Relaxed structures: Pnma LaRhO3(110) on P63/mmc MoSe2(0001)

1 cell of LaRhO3(110) on 6 of MoSe2(0001), with [001] along [1-100]; the film is strained by +4.0% and +2.0% in the plane and −3.6% along its normal. The learned potential PET-MAD placed the film on the substrate, for up to three pairs of terminations. DFT then relaxed up to 6 Å on each side of the interface, with the rest of the substrate held and the rest of the film rigid, and the same atoms of each slab alone.

The interface (20 La, 24 Mo, 60 O, 20 Rh and 48 Se atoms), relaxed in r2SCAN+rVV10:
172
Lattice="0 5.733 0 -9.9299 0 0 0 0 60.48" pbc="T T F"
Se -8.27 0.955 7.163
Se -4.96 0.955 7.163
Se -1.65 0.955 7.163
Se -9.925 3.822 7.163
Se -6.615 3.822 7.163
Se -3.305 3.822 7.163
Mo -9.927 1.91 8.817
Mo -6.617 1.91 8.817
Mo -3.307 1.91 8.817
Mo -8.272 4.777 8.817
Mo -4.962 4.777 8.817
Mo -1.652 4.777 8.817
Se -8.273 0.954 10.466
Se -4.963 0.954 10.466
Se -1.653 0.954 10.466
Se -9.928 3.821 10.466
Se -6.617 3.821 10.466
Se -3.308 3.821 10.466
Se -6.62 1.911 13.751
Se -3.31 1.911 13.751
Se 0 1.911 13.751
Se -8.275 4.777 13.751
Se -4.965 4.777 13.751
Se -1.655 4.777 13.751
Mo -8.275 0.956 15.41
Mo -4.965 0.956 15.41
Mo -1.655 0.956 15.41
Mo -6.62 3.822 15.41
Mo -3.31 3.822 15.41
Mo 0 3.822 15.41
Se -6.62 1.911 17.07
Se -3.31 1.911 17.07
Se 0 1.911 17.07
Se -8.275 4.777 17.07
Se -4.965 4.777 17.07
Se -1.655 4.777 17.07
Se -8.275 0.956 20.314
Se -4.965 0.956 20.314
Se -1.655 0.956 20.314
Se -6.62 3.822 20.314
Se -3.31 3.822 20.314
Se 0 3.822 20.314
Mo -6.62 1.911 21.973
Mo -3.31 1.911 21.973
Mo 0 1.911 21.973
Mo -8.275 4.777 21.973
Mo -4.965 4.777 21.973
Mo -1.655 4.777 21.973
Se -8.275 0.956 23.633
Se -4.965 0.956 23.633
Se -1.655 0.956 23.633
Se -6.62 3.822 23.633
Se -3.31 3.822 23.633
Se 0 3.822 23.633
Se -6.636 5.727 26.85
Se -3.309 0.028 26.905
Se -8.283 2.854 26.851
Se -4.953 2.858 26.898
Se -1.684 2.867 26.907
Se -0.018 5.713 26.852
Mo -9.928 1.881 28.502
Mo -6.639 1.893 28.515
Mo -8.292 4.766 28.52
Mo -4.987 4.796 28.516
Mo -3.318 1.917 28.574
Mo -1.648 4.792 28.551
Se -6.66 0.004 30.168
Se -8.281 2.855 30.161
Se -5.044 2.903 30.213
Se -1.577 2.879 30.228
Se -9.913 5.724 30.197
Se -3.332 5.67 30.239
Rh -3.3 1.935 31.692
O -1.984 0.894 32.936
O -7.19 3.391 32.893
O -3.103 3.622 32.947
O -0.088 4.263 32.902
O -4.87 1.364 33.028
La -5.256 4.782 33.017
O -7.654 0.517 33.126
La -9.685 1.932 33.056
Rh -1.702 4.767 33.845
Rh -6.601 1.922 34.005
O -5.425 3.37 34.848
La -3.348 1.926 34.902
O -0.395 0.217 35.029
O -8.34 2.418 35.02
La -8.236 4.81 35.044
O -1.289 3.109 35.053
O -3.347 5.3 35.13
O -6.122 0.461 35.422
Rh -0.003 1.907 36.175
Rh -4.99 4.726 36.245
O -3.86 3.15 36.908
La -1.807 4.728 37.03
O -6.736 4.164 37.161
O -8.607 0.766 37.25
O -9.616 3.638 37.277
O -1.606 1.337 37.355
La -6.448 1.852 37.509
O -4.312 0.219 37.707
Rh -3.294 1.906 38.385
Rh -8.26 4.774 38.386
O -2.282 3.602 39.064
La -0.148 1.965 39.262
O -4.984 2.48 39.412
O -6.903 0.176 39.495
O -7.912 3.047 39.515
O -9.826 5.353 39.583
La -4.739 4.823 39.742
O -2.586 0.731 39.936
Rh -6.546 1.907 40.617
Rh -1.582 4.774 40.617
O -0.571 3.088 41.299
La -8.351 4.723 41.492
O -5.181 0.766 41.715
O -6.189 3.638 41.741
O -3.266 4.198 41.651
O -8.109 1.337 41.82
La -3.021 1.852 41.973
O -0.886 0.219 42.171
Rh -9.798 1.906 42.849
Rh -4.833 4.774 42.85
O -8.786 3.602 43.528
La -6.652 1.965 43.726
O -1.557 2.48 43.876
O -3.477 0.176 43.96
O -4.486 3.047 43.98
O -6.4 5.353 44.047
La -1.313 4.823 44.207
O -9.09 0.731 44.4
Rh -3.119 1.907 45.081
Rh -8.085 4.774 45.082
O -7.074 3.088 45.763
La -4.925 4.723 45.957
O -9.769 4.198 46.116
O -1.754 0.766 46.179
O -2.763 3.638 46.205
O -4.683 1.337 46.284
La -9.524 1.852 46.437
O -7.389 0.219 46.635
Rh -6.371 1.906 47.313
Rh -1.407 4.774 47.314
O -5.359 3.602 47.992
La -3.225 1.965 48.191
O -8.061 2.48 48.341
O -0.05 0.176 48.424
O -1.059 3.047 48.444
O -2.973 5.353 48.512
La -7.816 4.823 48.671
O -5.724 0.726 48.885
Rh -9.653 1.891 49.536
Rh -4.663 4.797 49.542
O -3.55 3.148 50.229
La -1.506 4.654 50.387
O -9.309 3.613 50.623
O -8.347 0.832 50.664
O -6.308 4.294 50.671
O -1.185 1.243 50.831
La -6.13 1.874 51.001
O -4.088 0.246 51.142
Rh -2.957 1.881 51.812
Rh -8.03 4.808 51.79
La -9.399 1.957 52.603
O -1.618 3.252 52.554
O -4.605 2.52 52.741
O -6.866 0.32 52.801
O -7.468 3.185 52.753
La -5.045 4.728 52.925
O -9.462 5.204 53.161
O -2.593 0.658 53.347
Rh -1.409 5.011 53.325

The strained slab of Pnma LaRhO3(110) alone (20 La, 60 O and 20 Rh atoms), relaxed in r2SCAN+rVV10:
100
Lattice="0 5.733 0 -9.9299 0 0 0 0 34.56" pbc="T T F"
O -1.828 0.498 6.935
Rh -3.12 1.843 6.876
O -7.294 3.021 6.93
O -2.636 3.627 6.946
O -4.978 1.412 7.048
La -5.689 4.598 7.01
La -9.465 1.953 7.44
O -9.819 4.166 7.535
O -7.438 0.237 7.647
Rh -1.626 4.719 8.284
Rh -6.478 1.838 8.365
O -5.508 3.596 9.013
O -8.259 2.355 9.442
O -0.374 0.233 9.456
O -1.381 3.066 9.547
La -3.452 1.829 9.62
La -8.256 4.764 9.6
O -3.254 5.256 9.586
O -5.83 0.76 9.958
Rh -0.009 1.902 10.606
Rh -4.979 4.783 10.611
O -4.004 3.138 11.385
La -1.809 4.71 11.497
O -6.738 4.215 11.569
O -8.614 0.765 11.71
O -9.623 3.638 11.737
O -1.613 1.336 11.815
La -6.455 1.852 11.969
O -4.319 0.219 12.166
Rh -3.301 1.906 12.844
Rh -8.267 4.773 12.845
O -2.29 3.602 13.524
La -0.155 1.965 13.722
O -4.991 2.48 13.872
O -6.911 0.176 13.955
O -7.919 3.047 13.975
O -9.833 5.352 14.043
La -4.747 4.822 14.202
O -2.594 0.73 14.396
Rh -6.553 1.906 15.077
Rh -1.589 4.774 15.077
O -0.578 3.088 15.758
La -8.358 4.723 15.952
O -3.273 4.198 16.111
O -5.188 0.765 16.174
O -6.196 3.638 16.201
O -8.116 1.336 16.279
La -3.028 1.852 16.433
O -0.893 0.219 16.631
Rh -9.805 1.906 17.309
Rh -4.841 4.773 17.31
O -8.793 3.602 17.988
La -6.659 1.965 18.186
O -1.565 2.48 18.336
O -3.484 0.176 18.419
O -4.493 3.047 18.439
O -6.407 5.352 18.507
La -1.32 4.822 18.666
O -9.097 0.73 18.86
Rh -3.127 1.906 19.541
Rh -8.092 4.774 19.541
O -7.082 3.088 20.223
La -4.932 4.723 20.416
O -1.761 0.765 20.639
O -9.776 4.198 20.575
O -4.69 1.336 20.744
O -2.77 3.638 20.665
La -9.532 1.852 20.897
O -7.396 0.219 21.095
Rh -6.378 1.906 21.773
Rh -1.414 4.773 21.774
O -5.367 3.602 22.452
La -3.232 1.965 22.65
O -8.068 2.48 22.8
O -0.058 0.176 22.884
O -1.066 3.047 22.904
O -2.98 5.352 22.971
La -7.823 4.822 23.13
O -5.731 0.726 23.345
Rh -9.66 1.89 23.996
Rh -4.67 4.796 24.001
O -3.557 3.148 24.689
La -1.513 4.654 24.847
O -8.354 0.832 25.124
O -9.316 3.612 25.083
O -6.315 4.293 25.131
O -1.192 1.243 25.291
La -6.137 1.874 25.46
O -4.096 0.246 25.602
Rh -8.037 4.807 26.249
Rh -2.964 1.881 26.272
O -1.625 3.252 27.014
La -9.406 1.957 27.062
O -4.613 2.52 27.201
O -7.475 3.185 27.213
O -6.874 0.319 27.261
La -5.053 4.728 27.385
O -9.47 5.203 27.621
O -2.6 0.658 27.807
Rh -1.416 5.011 27.785
